Relaxed structures from a DFT study of these cases:
- Br in place of one Al atom in the top plane of the Al/Ir-terminated IrAl(110) surface
- Br in place of one Al atom 2.2 Å below the Al/Ir-terminated IrAl(110) surface
- Br in place of one Al atom 4.4 Å below the Al/Ir-terminated IrAl(110) surface

They can include metastable forms, forms that only their symmetry keeps from distorting, and reference structures, such as a clean host or a free molecule. Many lattices were held, and may come from another functional. Learned potentials proposed many of the starting structures, and made any amorphous part.

A slab (23 Al, 1 Br and 24 Ir atoms), relaxed in rev-vdW-DF2 with the first 16 atoms held:
48
Lattice="7.3646 0 0 -2.4549 6.9434 0 0 0 24.1" pbc="T T F"
Al 3.682 0 5.5
Ir 6.137 0.868 5.5
Al 1.227 1.736 5.5
Ir 3.682 2.604 5.5
Al -1.227 3.472 5.5
Ir 1.227 4.34 5.5
Al 3.682 5.207 5.5
Ir -1.227 6.075 5.5
Al 0 0 7.626
Ir 2.455 0.868 7.626
Al 4.91 1.736 7.626
Ir 0 2.604 7.626
Al 2.455 3.472 7.626
Ir 4.91 4.34 7.626
Al 0 5.207 7.626
Ir 2.455 6.075 7.626
Al 3.683 0 9.738
Ir 6.132 0.872 9.748
Al 1.227 1.735 9.736
Al -1.227 3.471 9.738
Al 3.684 5.21 9.736
Ir -1.226 6.075 9.744
Ir 3.683 2.604 9.758
Ir 1.23 4.338 9.762
Ir 4.916 4.348 11.85
Al 7.355 0.008 11.875
Ir 2.451 0.861 11.85
Al 4.901 1.744 11.92
Ir -0.007 2.591 11.859
Al 2.461 3.469 11.902
Al 0.012 5.201 11.893
Ir 2.466 6.088 11.86
Ir 1.208 4.356 13.944
Ir -1.247 6.092 13.912
Ir 6.151 0.861 13.984
Al 1.26 1.766 14.021
Ir 3.69 2.601 13.973
Al -1.221 3.467 14.031
Al 3.667 5.171 14.021
Al 1.237 6.943 14.03
Ir 2.432 0.828 15.994
Ir 0.04 2.553 16.018
Ir 4.944 4.38 15.995
Ir 2.52 6.059 16.018
Al -0.074 5.264 16.135
Al 4.931 1.725 16.199
Al 0.004 0.001 16.267
Br 1.636 4.053 17.621

A slab (23 Al, 1 Br and 24 Ir atoms), relaxed in rev-vdW-DF2 with the first 16 atoms held:
48
Lattice="7.3646 0 0 -2.4549 6.9434 0 0 0 24.1" pbc="T T F"
Al 3.682 0 5.5
Ir 6.137 0.868 5.5
Al 1.227 1.736 5.5
Ir 3.682 2.604 5.5
Al -1.227 3.472 5.5
Ir 1.227 4.34 5.5
Al 3.682 5.207 5.5
Ir -1.227 6.075 5.5
Al 0 0 7.626
Ir 2.455 0.868 7.626
Al 4.91 1.736 7.626
Ir 0 2.604 7.626
Al 2.455 3.472 7.626
Ir 4.91 4.34 7.626
Al 0 5.207 7.626
Ir 2.455 6.075 7.626
Ir 6.132 0.867 9.748
Al 1.225 1.732 9.739
Al 6.136 3.469 9.739
Al 3.681 5.206 9.733
Ir -1.227 6.07 9.748
Al 1.225 6.941 9.739
Ir 3.679 2.6 9.755
Ir 1.225 4.335 9.755
Ir 4.906 4.342 11.848
Ir 2.459 6.072 11.848
Ir 2.447 0.858 11.859
Al 4.893 1.745 11.903
Ir -0.006 2.594 11.859
Al 2.452 3.468 11.901
Al 0.014 5.194 11.903
Al 4.909 6.942 11.88
Ir 6.129 0.853 13.928
Ir -1.239 6.063 13.929
Al 1.248 1.765 14.038
Ir 3.689 2.611 13.968
Al 6.127 3.474 14.024
Ir 1.231 4.349 13.969
Al 3.665 5.184 14.048
Al 1.233 6.934 14.024
Ir 2.46 0.829 15.995
Ir -0.038 2.596 15.995
Ir 4.956 4.455 16.061
Ir 2.548 6.159 16.061
Al 0.047 0.067 16.198
Al 4.909 1.784 16.179
Al 0.044 5.223 16.179
Br 3.113 4.404 17.856

A slab (23 Al, 1 Br and 24 Ir atoms), relaxed in rev-vdW-DF2 with the first 16 atoms held:
48
Lattice="7.3646 0 0 -2.4549 6.9434 0 0 0 24.1" pbc="T T F"
Al 3.682 0 5.5
Ir 6.137 0.868 5.5
Al 1.227 1.736 5.5
Ir 3.682 2.604 5.5
Al -1.227 3.472 5.5
Ir 1.227 4.34 5.5
Al 3.682 5.207 5.5
Ir -1.227 6.075 5.5
Al 0 0 7.626
Ir 2.455 0.868 7.626
Al 4.91 1.736 7.626
Ir 0 2.604 7.626
Al 2.455 3.472 7.626
Ir 4.91 4.34 7.626
Al 0 5.207 7.626
Ir 2.455 6.075 7.626
Ir 6.131 0.862 9.745
Al 1.227 1.735 9.744
Ir 3.679 2.595 9.745
Al -1.228 3.471 9.741
Ir 1.23 4.347 9.745
Al 3.681 5.207 9.744
Ir -1.221 6.08 9.745
Al 1.227 6.943 9.744
Ir 0.027 2.583 11.823
Ir 4.881 4.358 11.823
Ir 2.467 0.857 11.866
Al 4.919 1.748 11.906
Al 2.453 3.47 11.888
Al -0.01 5.192 11.909
Ir 2.441 6.084 11.866
Al 4.909 6.941 11.888
Ir 6.15 0.835 13.97
Al 1.266 1.706 14.04
Ir 3.648 2.605 13.97
Ir 1.261 4.335 13.972
Al 3.642 5.234 14.041
Ir -1.242 6.105 13.972
Al 1.226 6.941 14.095
Br 6.132 3.465 14.371
Ir 2.447 0.871 16.11
Ir 0.109 2.525 16.137
Ir 4.799 4.416 16.138
Ir 2.46 6.069 16.11
Al 0.034 5.257 16.445
Al 4.872 1.682 16.451
Al 2.454 3.47 16.466
Al 4.909 6.942 16.464

A slab (23 Al, 1 Br and 24 Ir atoms), relaxed in rev-vdW-DF2 with the first 16 atoms held:
48
Lattice="7.3646 0 0 -2.4549 6.9434 0 0 0 24.1" pbc="T T F"
Al 3.682 0 5.5
Ir 6.137 0.868 5.5
Al 1.227 1.736 5.5
Ir 3.682 2.604 5.5
Al -1.227 3.472 5.5
Ir 1.227 4.34 5.5
Al 3.682 5.207 5.5
Ir -1.227 6.075 5.5
Al 0 0 7.626
Ir 2.455 0.868 7.626
Al 4.91 1.736 7.626
Ir 0 2.604 7.626
Al 2.455 3.472 7.626
Ir 4.91 4.34 7.626
Al 0 5.207 7.626
Ir 2.455 6.075 7.626
Ir 6.103 0.89 9.72
Al 1.226 1.735 9.748
Al 6.136 3.471 9.748
Al 3.68 5.205 9.748
Ir -1.195 6.051 9.72
Al 1.227 6.941 9.748
Ir 3.671 2.609 9.759
Ir 1.236 4.33 9.758
Ir 2.498 0.886 11.899
Al 4.888 1.746 11.92
Ir 0.003 2.651 11.899
Al 2.452 3.468 11.938
Ir 4.901 4.285 11.901
Al 0.016 5.19 11.92
Ir 2.406 6.049 11.901
Br 4.907 6.94 12.033
Ir 6.105 0.881 14.037
Ir 3.678 2.598 14.021
Ir 1.221 4.334 14.021
Ir -1.205 6.05 14.036
Al 6.132 3.466 14.132
Al 1.222 6.938 14.132
Al 1.246 1.764 14.153
Al 3.653 5.169 14.153
Ir 2.447 0.854 16.13
Ir -0.014 2.594 16.13
Ir 4.909 4.335 16.13
Ir 2.448 6.076 16.13
Al 4.896 1.734 16.389
Al 2.449 3.465 16.371
Al 0 5.196 16.389
Al 4.903 6.936 16.413
